Relaxed point defects in La3AsS3 (R3c)

Each is one defect in a periodic cell, named by the atoms that it adds and removes. Nearby atoms may have rearranged, and its site needn't be the most stable one. Unless it was free, the lattice is the bulk crystal's, which may come from another functional.

One interstitial H atom (As8HLa24S24, charge +1), loosely relaxed in r2SCAN:
57
Lattice="12.5215 0 0 6.2608 -10.844 0 6.2608 -3.6147 -10.2847" pbc="T T T"
La 13.338 -9.49 -9.633
La 10.236 -6.779 -9.642
La 14.122 -5.432 -9.636
S 21.05 -13.197 -9.356
S 15.665 -11.61 -9.37
S 19.744 -7.745 -9.378
As 6.301 -3.629 -9.083
La 18.001 -13.141 -8.402
La 21.211 -10.37 -8.394
La 17.217 -9.008 -8.434
S 11.638 -11.352 -8.081
S 16.588 -5.99 -8.077
S 9.462 -4.378 -8.083
As 12.576 -7.232 -7.803
La 14.114 -12.661 -7.063
La 7.104 -5.893 -7.067
La 16.486 -3.183 -7.064
H 19.479 -12.046 -6.791
S 14.803 -9.605 -6.794
S 9.417 -7.998 -6.796
S 13.474 -4.098 -6.79
As 18.82 -10.642 -6.47
La 11.79 -9.486 -5.777
La 14.901 -6.807 -5.783
La 11.021 -5.429 -5.777
S 9.443 -11.615 -5.506
S 17.933 -7.844 -5.548
S 10.375 -2.329 -5.529
As 6.311 -3.641 -5.239
La 16.453 -10.41 -4.452
La 7.929 -9.018 -4.427
La 13.379 -2.296 -4.413
S 13.489 -11.362 -4.224
S 8.543 -5.983 -4.221
S 15.671 -4.395 -4.227
As 12.568 -7.24 -3.941
La 5.527 -5.879 -3.215
La 8.642 -3.175 -3.221
La 4.762 -1.823 -3.212
S 10.365 -9.604 -2.916
S 15.73 -7.989 -2.937
S 11.645 -4.127 -2.937
As 18.832 -10.855 -2.662
La 13.362 -9.485 -1.916
La 10.232 -6.796 -1.925
La 14.122 -5.435 -1.918
S 7.229 -7.741 -1.652
S 2.282 -2.373 -1.656
S 9.404 -0.763 -1.654
As 6.302 -3.631 -1.383
La 8.629 -10.415 -0.635
La 17.276 -9.049 -0.627
La 11.778 -2.249 -0.634
S 4.081 -5.977 -0.371
S 9.446 -4.372 -0.402
S 5.381 -0.513 -0.361
As 12.565 -7.243 -0.067

One interstitial H atom (As8HLa24S24, atomic moments summing to 0.5 μB), relaxed in r2SCAN:
57
Lattice="12.5215 0 0 6.2608 -10.844 0 6.2608 -3.6147 -10.2847" pbc="T T T"
La 13.321 -9.454 -9.63
La 10.189 -6.744 -9.645
La 14.096 -5.39 -9.638
S 21.024 -13.166 -9.368
S 15.681 -11.525 -9.356
S 19.723 -7.698 -9.366
H 13.375 -13.282 -9.294
As 6.077 -3.727 -9.052
La 18.013 -13.041 -8.359
La 21.125 -10.354 -8.363
La 17.236 -8.999 -8.358
S 11.604 -11.327 -8.084
S 16.586 -5.91 -8.101
S 9.373 -4.324 -8.106
As 12.524 -7.189 -7.813
La 14.096 -12.603 -7.074
La 7.05 -5.856 -7.028
La 16.421 -3.104 -7.016
S 14.753 -9.549 -6.786
S 9.369 -7.949 -6.796
S 13.446 -4.077 -6.799
As 18.789 -10.802 -6.52
La 11.743 -9.438 -5.782
La 14.868 -6.741 -5.802
La 10.97 -5.386 -5.79
S 9.415 -11.547 -5.502
S 17.854 -7.701 -5.503
S 10.292 -2.318 -5.522
As 6.274 -3.574 -5.226
La 16.447 -10.365 -4.497
La 7.819 -9.005 -4.486
La 13.31 -2.206 -4.495
S 13.44 -11.309 -4.229
S 8.501 -5.944 -4.218
S 15.633 -4.342 -4.234
As 12.533 -7.196 -3.961
La 5.489 -5.822 -3.202
La 8.6 -3.13 -3.22
La 4.708 -1.771 -3.193
S 11.602 -4.093 -2.979
S 10.296 -9.548 -2.932
S 15.685 -7.955 -2.944
As 18.787 -10.807 -2.658
La 13.309 -9.447 -1.925
La 10.194 -6.755 -1.918
La 14.088 -5.399 -1.929
S 7.177 -7.707 -1.651
S 2.241 -2.33 -1.668
S 9.376 -0.726 -1.666
As 6.274 -3.583 -1.373
La 17.201 -9.004 -0.67
La 11.778 -2.257 -0.693
La 8.622 -10.358 -0.641
S 4.041 -5.94 -0.373
S 9.429 -4.348 -0.389
S 5.35 -0.466 -0.361
As 12.548 -7.191 -0.099
